Relaxed surfaces of Cs24As2Sn7Te23 (P1)

Miller indices refer to the conventional cell with roughly a = 17.3 Å, b = 14.4 Å, c = 10.2 Å, alpha = 90.0°, beta = 97.0°, gamma = 90.0°. A slab's termination, or an adsorbate's site, needn't be the most stable one. Unless it was free, the lattice is the bulk crystal's, which may come from another functional.

A (010) slab (2 As, 24 Cs, 7 Sn and 23 Te atoms), relaxed in r2SCAN with the first 16 atoms held:
56
Lattice="10.4411 0 0 2.0917 17.4982 0 0 0 31.6689" pbc="T T F"
Te 0.936 1.592 13.844
Te 6.371 16.109 13.983
Cs 3.63 8.736 14.312
Cs 7.853 0.031 14.525
Te 10.96 6.607 14.77
Te 6.765 10.793 14.789
Cs 3.612 3.884 15.532
Cs 3.68 13.639 15.495
Cs 8.848 3.822 16.152
Cs 8.869 13.66 16.164
Te 5.738 6.728 16.869
Te 1.565 10.783 16.867
Cs 2.567 0.034 17.057
Cs 8.881 8.735 17.319
Te 6.133 1.403 17.657
Te 11.563 16.094 17.658
Cs 5.331 12.615 8.449
Cs 8.708 4.595 8.775
Te 6.793 15.73 9.604
As 0.625 2.042 9.762
Cs 3.617 8.525 9.895
Cs 10.114 17.487 10.144
Te 10.511 7.322 10.426
Te 7.215 10.041 10.366
Cs 3.976 1.696 11.401
Cs 3.376 16.016 11.532
As 10.518 2.977 11.768
Te 3.49 12.034 11.832
Te 3.906 5.45 12.03
Sn 7.449 14.483 12.009
Te 7.858 3.294 12.227
Sn 1.137 5.563 12.253
Sn 6.235 11.803 12.254
Te 10.195 14.327 12.361
Cs 10.288 10.476 12.77
Cs 7.466 7.103 12.992
Cs 2.244 7.115 18.661
Cs 5.074 10.494 18.859
Te 4.939 14.342 19.291
Te 2.394 3.229 19.449
Sn 6.373 5.689 19.382
Sn 11.447 11.784 19.397
Te 9.132 5.503 19.619
Sn 2.191 14.466 19.63
Sn 5.177 3.036 19.653
Te 8.7 11.999 19.806
Cs 8.538 15.93 20.09
Cs 9.177 1.671 20.181
Te 5.301 7.42 21.236
Te 1.997 10.05 21.3
Cs 4.769 17.38 21.589
Cs 8.844 8.543 21.771
Te 11.914 15.697 22.028
Te 5.831 1.942 22.117
Cs 3.374 4.729 22.821
Cs 10.493 12.583 23.214

A (11-1) slab (4 As, 48 Cs, 14 Sn and 46 Te atoms), relaxed in r2SCAN with the first 52 atoms held:
112
Lattice="17.9841 0 0 4.873 18.7658 0 0 0 32.2095" pbc="T T F"
Te 11.125 3.177 12.36
Te 4.613 12.554 12.374
As 1.453 2.56 12.681
Te 12.689 12.023 12.718
Sn 15.259 8.21 13.032
Sn 8.702 17.749 12.972
Sn 17.511 17.672 13.147
Sn 6.101 8.272 13.174
Cs 15.015 3.358 13.384
Cs 8.507 12.743 13.386
Te 6.563 16.253 13.833
Te 13.07 6.775 13.876
Cs 16.243 13.041 14.237
Cs 4.808 3.689 14.271
Te 15.122 17.029 14.415
Te 3.731 7.644 14.475
Cs 18.468 5.51 14.821
Cs 21.035 15.03 14.802
Cs 9.578 5.624 14.865
Cs 11.814 15.078 14.928
Te 7.972 9.194 15.004
Te 19.358 18.592 15.005
Te 16.61 9.225 15.227
Te 10.061 18.726 15.194
Cs 1.396 0.944 16.016
Cs 11.477 2.039 16.111
Cs 12.8 10.273 16.099
Cs 4.924 11.356 16.119
Te 19.099 12.373 16.991
Te 16.332 3.067 17.194
Te 9.769 12.44 17.235
Te 7.805 3.043 17.266
Cs 17.313 15.987 17.282
Cs 5.96 6.523 17.403
Cs 14.636 6.601 17.405
Cs 8.134 16.04 17.392
Te 2.589 4.623 17.803
Te 14.023 13.982 17.791
Cs 19.462 8.566 17.939
Cs 12.922 17.987 17.977
Te 4.637 14.837 18.347
Te 11.072 5.348 18.472
Cs 20.679 18.294 18.808
Cs 9.235 8.854 18.862
Sn 18.177 3.989 19.056
Sn 11.638 13.351 19.073
Sn 20.434 13.403 19.194
As 8.887 4.212 19.422
Te 11.578 0.355 19.469
Te 5.012 9.608 19.486
Te 6.574 18.497 19.824
Te 13.132 9.08 19.854
Cs 17.134 8.86 8.507
Cs 10.545 18.329 8.49
Te 13.201 9.204 9.09
Cs 11.184 12.414 9.289
Te 10.019 0.047 9.363
Te 3.446 9.394 9.428
Te 6.783 18.678 9.387
Cs 17.832 3.057 9.514
Cs 8.593 3.59 9.576
Cs 20.085 12.987 9.567
Te 14.387 1.675 9.827
Te 7.82 11.048 9.821
Cs 13.346 5.441 10.198
Cs 6.816 14.848 10.233
Te 16.564 11.874 10.548
Te 5.04 2.402 10.701
Cs 14.781 15.304 10.914
Cs 3.318 5.866 10.99
Sn 12.042 0.895 11.064
Sn 5.493 10.253 11.088
Sn 14.398 10.338 11.299
As 2.862 1.144 11.535
Te 16.909 6.528 11.485
Te 10.364 16.056 11.462
Cs 10.2 8.654 11.748
Cs 21.678 18.135 11.818
Te 7.105 6.005 11.976
Te 18.537 15.416 11.959
Cs 7.99 0.704 12.677
Cs 19.415 10.119 12.743
Cs 4.879 2.182 19.529
Cs 16.307 11.488 19.495
Te 17.155 6.25 20.238
Te 10.634 15.629 20.248
Cs 14.085 3.599 20.48
Cs 7.522 12.977 20.467
As 7.518 5.64 20.611
Te 18.779 15.107 20.715
Sn 9.858 2.048 20.857
Sn 3.314 11.281 20.925
Sn 0.802 2.005 21.136
Sn 12.248 11.372 21.15
Cs 2.92 6.356 21.281
Cs 14.394 15.757 21.271
Te 7.725 0.46 21.606
Te 19.131 9.748 21.675
Cs 10.865 6.824 22.014
Cs 4.37 16.192 21.989
Te 16.459 1.202 22.394
Te 9.912 10.627 22.417
Cs 9.091 18.064 22.647
Cs 15.609 8.631 22.689
Te 2.822 2.86 22.83
Te 14.296 12.233 22.808
Cs 6.568 9.196 22.874
Cs 17.942 18.65 22.897
Te 11.065 3.129 23.083
Te 4.529 12.415 23.122
Cs 7.116 3.538 23.553
Cs 18.569 12.771 23.701

A (-111) slab (4 As, 48 Cs, 14 Sn and 46 Te atoms), relaxed in r2SCAN with the first 52 atoms held:
112
Lattice="17.9653 0 0 -4.827 18.7777 0 0 0 32.2938" pbc="T T F"
Te 4.523 7.933 12.421
Te 10.979 17.156 12.391
Te 14.416 7.414 12.734
Te 3 16.821 12.729
Sn 0.419 13.028 13.042
Sn 11.804 3.623 13.074
Sn 9.59 13.2 13.115
Sn 3.021 3.657 13.176
Cs 0.628 8.125 13.436
Cs 7.154 17.531 13.438
Te 13.982 2.173 13.924
Te 2.6 11.599 13.902
Cs -0.538 17.847 14.217
Cs 10.872 8.476 14.259
Te 5.426 3.037 14.419
Te 11.97 12.552 14.392
Cs 17.478 0.984 14.803
Cs 6.092 10.446 14.833
Te 1.179 4.547 15.042
Cs 15.25 10.486 14.964
Te 7.738 14.054 15.007
Cs 8.626 1.023 15.1
Te -0.933 14.079 15.228
Te 10.483 4.691 15.269
Cs 14.311 5.652 16.114
Cs 2.815 15.146 16.148
Cs 4.191 6.762 16.18
Cs 10.799 16.163 16.166
Te 7.991 7.76 17.032
Te -3.37 17.171 17.02
Te -0.644 7.871 17.245
Cs 9.79 11.39 17.277
Cs 3.41 1.891 17.362
Cs 12.348 2.019 17.444
Cs 1.008 11.454 17.437
Te 5.709 17.291 17.465
Te 13.066 9.406 17.833
As 6.62 0.019 18.005
Cs 14.211 13.398 18.033
Cs 7.608 3.94 18.055
Te 15.896 0.888 18.331
Te 4.503 10.283 18.376
Cs -0.061 4.31 18.828
Cs 6.467 13.731 18.848
As 3.761 18.24 19.043
Sn 15.461 8.768 19.097
Sn 6.667 8.816 19.232
Sn 13.239 18.221 19.205
Te 10.651 14.42 19.533
Te 4.042 5.028 19.591
Te 13.962 4.491 19.849
Te 2.587 13.993 19.851
Cs 2.161 3.27 8.298
Cs 8.45 12.927 8.322
Te 14.141 4.598 9.186
Te 2.797 14.047 9.156
Cs 15.816 7.988 9.317
Te 5.39 4.693 9.367
Cs 4.73 17.297 9.426
Cs 7.117 8.072 9.636
Te 11.662 14.155 9.575
Cs -4.36 17.414 9.65
Te 1.221 6.458 9.891
Cs 2.248 10.366 10.228
As 7.822 15.817 10.194
Cs 13.611 0.887 10.268
Te 10.637 7.312 10.51
Te -0.779 16.688 10.462
Cs 6.007 1.186 10.991
Cs 12.492 10.627 11.017
Sn 3.566 5.692 11.189
Sn 1.332 15.109 11.229
As 9.798 15.178 11.175
Sn 12.723 5.695 11.268
Te -1.244 11.294 11.592
Te 10.124 1.885 11.667
Te 8.565 11.031 11.739
Te 1.986 1.503 11.766
Cs 16.738 4.196 11.979
Cs 5.344 13.611 12.002
Cs 7.928 5.145 12.424
Cs -3.47 14.552 12.384
Cs 10.554 7.295 19.847
Cs -0.75 16.719 19.789
Cs 1.74 8.256 20.308
Cs 8.324 17.703 20.29
Te 9.797 1.392 20.454
Te -1.47 10.926 20.499
Te 1.762 1.156 20.667
Te 8.336 10.55 20.668
Sn 5.746 6.745 21.043
Sn 12.332 16.141 21.011
Sn 3.523 16.281 21.012
Sn 14.912 6.735 21.083
Cs 5.936 1.863 21.226
Cs 12.525 11.252 21.241
Te 7.845 5.151 21.807
Te -3.523 14.558 21.759
Cs 16.257 2.094 22.031
Cs 4.856 11.526 22.034
Te 5.876 15.514 22.297
Te -0.707 5.982 22.381
Cs 11.362 4.359 22.592
Cs -0.004 13.847 22.63
Te 13.083 7.74 22.897
Cs 9.191 13.85 22.924
Te 1.715 17.232 22.873
Cs 2.653 4.448 23.004
Te 4.321 7.846 23.12
Te 10.899 17.204 23.102
Cs -1.648 9.165 23.97
Cs 4.922 18.61 24.018

A (100) slab (2 As, 24 Cs, 7 Sn and 23 Te atoms), relaxed in r2SCAN with the first 32 atoms held:
56
Lattice="10.4411 0 0 0.0162 14.6312 0 0 0 33.8823" pbc="T T F"
Cs 2.609 7.031 12.119
Cs 7.947 7.606 12.103
Cs 3.629 14.332 13.044
Cs 8.848 0.32 13.105
Te 7.901 11.127 13.624
Te 2.354 3.467 13.673
Sn 5.11 3.764 13.859
As 0.068 10.593 13.935
As 0.587 8.546 14.831
Te 5.74 6.26 14.904
Cs 9.225 4.4 15.321
Cs 4.077 10.177 15.309
Te 0.952 12.647 15.338
Te 6.133 1.829 15.522
Cs 2.514 5.978 16.808
Cs 7.955 8.82 16.82
Cs 2.567 1.23 16.892
Cs 7.869 13.329 16.898
Te 9.472 1.833 18.329
Te 4.295 12.789 18.319
Cs 6.356 4.454 18.531
Cs 1.21 10.204 18.467
Te 9.891 6.271 18.944
Te 4.767 8.359 18.923
Sn 0.085 3.77 19.973
Sn 5.342 10.86 19.978
Te 2.833 3.466 20.125
Te 8.09 11.197 20.177
Cs 6.778 0.343 20.766
Cs 1.604 14.305 20.787
Cs 2.604 7.001 21.777
Cs 7.799 7.659 21.791
Cs 3.47 8.67 8.426
Cs 8.871 1.743 8.459
Te 5.167 5.433 9.548
Te 10.442 9.231 9.675
Cs 2.435 2.645 9.993
Cs 7.5 11.939 10.002
Te 5.852 0.986 10.273
Te 0.597 13.681 10.319
Sn 6.339 3.569 11.228
Sn 1.117 11.128 11.332
Te 9.086 3.91 11.454
Te 3.875 10.742 11.514
Te 6.598 3.904 22.411
Te 1.358 10.692 22.354
Sn 4.099 11.054 22.6
Sn 9.341 3.478 22.65
Te 4.574 13.645 23.538
Te 9.852 0.922 23.652
Cs 2.968 2.687 23.819
Cs 7.994 12.027 23.864
Te 0.042 5.406 24.256
Te 5.252 9.22 24.328
Cs 1.602 12.809 25.406
Cs 7.014 5.977 25.487
